Relaxed crystal structures

RbFeF4 (Pbcm), relaxed in r2SCAN+U:
{"group": "Pbcm", "cell": {"a": 6.208, "b": 7.67, "c": 7.715}, "sites": [["Rb", "4d", 0.4863, 0.2054, 0.25], ["Fe", "4a", 0, 0, 0], ["F", "4c", 0.0873, 0.25, 0], ["F", "4d", 0.069, 0.514, 0.25], ["F", "8e", 0.2872, 0.5567, 0.5463]]}

RbFeF4 (Pbcn), relaxed in r2SCAN+U:
{"group": "Pbcn", "cell": {"a": 5.405, "b": 5.328, "c": 12.811}, "sites": [["Rb", "4c", 0, 0.4874, 0.25], ["Fe", "4a", 0, 0, 0], ["F", "8d", -0.0455, -0.0132, 0.1458], ["F", "8d", 0.1913, 0.3096, 0.0189]]}

RbCuFeF7 (Amm2), relaxed in r2SCAN+U:
{"group": "Amm2", "cell": {"a": 7.478, "b": 19.951, "c": 7.432}, "sites": [["Rb", "4d", 0, 0.2337, 0], ["Rb", "4e", 0.5, 0.2437, 0.0169], ["Fe", "8f", 0.2492, 0.0931, 0.7408], ["Cu", "8f", 0.2504, 0.0915, 0.2449], ["F", "4c", 0.2261, 0, 0.1873], ["F", "4c", 0.3016, 0, 0.783], ["F", "4d", 0, 0.0784, 0.7959], ["F", "4d", 0, 0.1046, 0.2035], ["F", "4e", 0.5, 0.0809, 0.2839], ["F", "4e", 0.5, 0.1099, 0.6928], ["F", "8f", 0.2061, 0.0746, 0.4909], ["F", "8f", 0.2157, 0.1855, 0.7145], ["F", "8f", 0.2673, 0.1825, 0.2878], ["F", "8f", 0.292, 0.1115, -0.0028]]}

RbCuFeF7 (C2), relaxed in r2SCAN+U:
{"group": "C2", "cell": {"a": 19.965, "b": 7.439, "c": 7.487, "beta": 89.9}, "sites": [["Rb", "4c", 0.2358, 0, 0.0007], ["Rb", "4c", 0.2424, 0.0209, 0.5001], ["Fe", "4c", 0.092, 0.7495, 0.2485], ["Fe", "4c", 0.0916, 0.257, 0.7485], ["Cu", "4c", 0.0933, 0.7532, 0.7494], ["Cu", "4c", 0.0929, 0.2531, 0.2488], ["F", "4c", 0.0006, 0.2002, 0.219], ["F", "4c", -0.0007, 0.7954, 0.2875], ["F", "4c", 0.0836, 0.8035, -0.0031], ["F", "4c", 0.1073, 0.2135, 0.0011], ["F", "4c", 0.0792, 0.2895, 0.4963], ["F", "4c", 0.1047, 0.7052, 0.5019], ["F", "4c", 0.0753, 0.4991, 0.2055], ["F", "4c", 0.0753, 0.5073, 0.7928], ["F", "4c", 0.1115, 0.0048, 0.2906], ["F", "4c", 0.1116, 0.0016, 0.7075], ["F", "4c", 0.1845, 0.7192, 0.2234], ["F", "4c", 0.1845, 0.7202, 0.7763], ["F", "4c", 0.1839, 0.2948, 0.2705], ["F", "4c", 0.1839, 0.2949, 0.7277]]}

RbCuFeF7 (Cm), relaxed in r2SCAN+U:
{"group": "Cm", "cell": {"a": 7.435, "b": 19.971, "c": 7.479, "beta": 90.05}, "sites": [["Rb", "4b", 0, 0.2357, 0], ["Rb", "4b", 0.0184, 0.2421, 0.4999], ["Fe", "4b", 0.7479, 0.0932, 0.2494], ["Fe", "4b", 0.2556, 0.0929, 0.7493], ["Cu", "4b", 0.7515, 0.092, 0.7504], ["Cu", "4b", 0.2517, 0.0916, 0.2498], ["F", "2a", 0.1963, 0, 0.2173], ["F", "2a", 0.1995, 0, 0.7829], ["F", "2a", 0.7927, 0, 0.2896], ["F", "2a", 0.7954, 0, 0.7106], ["F", "4b", 0.8023, 0.083, -0.0017], ["F", "4b", 0.2115, 0.1075, 0.0025], ["F", "4b", 0.2889, 0.0785, 0.4977], ["F", "4b", 0.7026, 0.1049, 0.5031], ["F", "4b", 0.4983, 0.0754, 0.2051], ["F", "4b", 0.5051, 0.0753, 0.7945], ["F", "4b", 0.0038, 0.1111, 0.2923], ["F", "4b", -0.0004, 0.1113, 0.7078], ["F", "4b", 0.7204, 0.1858, 0.2253], ["F", "4b", 0.7182, 0.1832, 0.779], ["F", "4b", 0.2943, 0.1825, 0.2732], ["F", "4b", 0.2918, 0.1852, 0.7293]]}

RbCuFeF7 (P21/c), relaxed in r2SCAN+U:
{"group": "P2_1/n", "cell": {"a": 19.943, "b": 7.432, "c": 7.479, "beta": 89.91}, "sites": [["Rb", "4e", 0.2365, 0.501, 0.7506], ["Rb", "4e", 0.2421, 0.5245, 0.2502], ["Fe", "4e", 0.0919, 0.252, -0.0016], ["Fe", "4e", 0.0913, 0.7598, 0.4982], ["Cu", "4e", 0.0932, 0.2559, 0.4994], ["Cu", "4e", 0.0926, 0.7558, -0.0014], ["F", "4e", 0.0008, 0.7006, -0.0366], ["F", "4e", -0.0005, 0.7011, 0.5367], ["F", "4e", 0.0839, 0.3078, 0.7469], ["F", "4e", 0.1088, 0.7171, 0.751], ["F", "4e", 0.0768, 0.7916, 0.246], ["F", "4e", 0.1044, 0.2067, 0.2519], ["F", "4e", 0.0746, 0.0018, -0.0459], ["F", "4e", 0.0746, 0.0102, 0.5442], ["F", "4e", 0.1117, 0.5076, 0.0412], ["F", "4e", 0.1117, 0.5043, 0.4566], ["F", "4e", 0.1845, 0.2212, -0.0266], ["F", "4e", 0.1845, 0.2225, 0.5263], ["F", "4e", 0.1834, 0.7992, 0.0238], ["F", "4e", 0.1834, 0.7991, 0.4743]]}

RbCuFeF7 (C2), relaxed in r2SCAN+U:
{"group": "C2", "cell": {"a": 21.016, "b": 7.565, "c": 7.602, "beta": 100.38}, "sites": [["Rb", "4c", 0.2174, 0.002, 0.1081], ["Rb", "4c", 0.2188, 0, 0.6091], ["Fe", "4c", 0.0907, 0.7464, 0.2952], ["Fe", "4c", 0.0909, 0.2559, 0.7951], ["Cu", "4c", 0.0918, 0.7511, 0.7961], ["Cu", "4c", 0.0916, 0.2509, 0.2953], ["F", "4c", 0.0004, 0.2291, 0.2495], ["F", "4c", -0.0005, 0.7727, 0.2522], ["F", "4c", 0.0922, 0.7899, 0.0441], ["F", "4c", 0.0931, 0.2125, 0.0482], ["F", "4c", 0.0907, 0.2847, 0.5428], ["F", "4c", 0.0919, 0.7173, 0.5482], ["F", "4c", 0.0841, 0.4973, 0.2547], ["F", "4c", 0.084, 0.5049, 0.8291], ["F", "4c", 0.0996, 0.0022, 0.3345], ["F", "4c", 0.1, -0.0001, 0.7651], ["F", "4c", 0.1814, 0.7412, 0.3388], ["F", "4c", 0.1812, 0.7399, 0.8423], ["F", "4c", 0.1811, 0.2614, 0.3404], ["F", "4c", 0.1815, 0.2621, 0.8398]]}
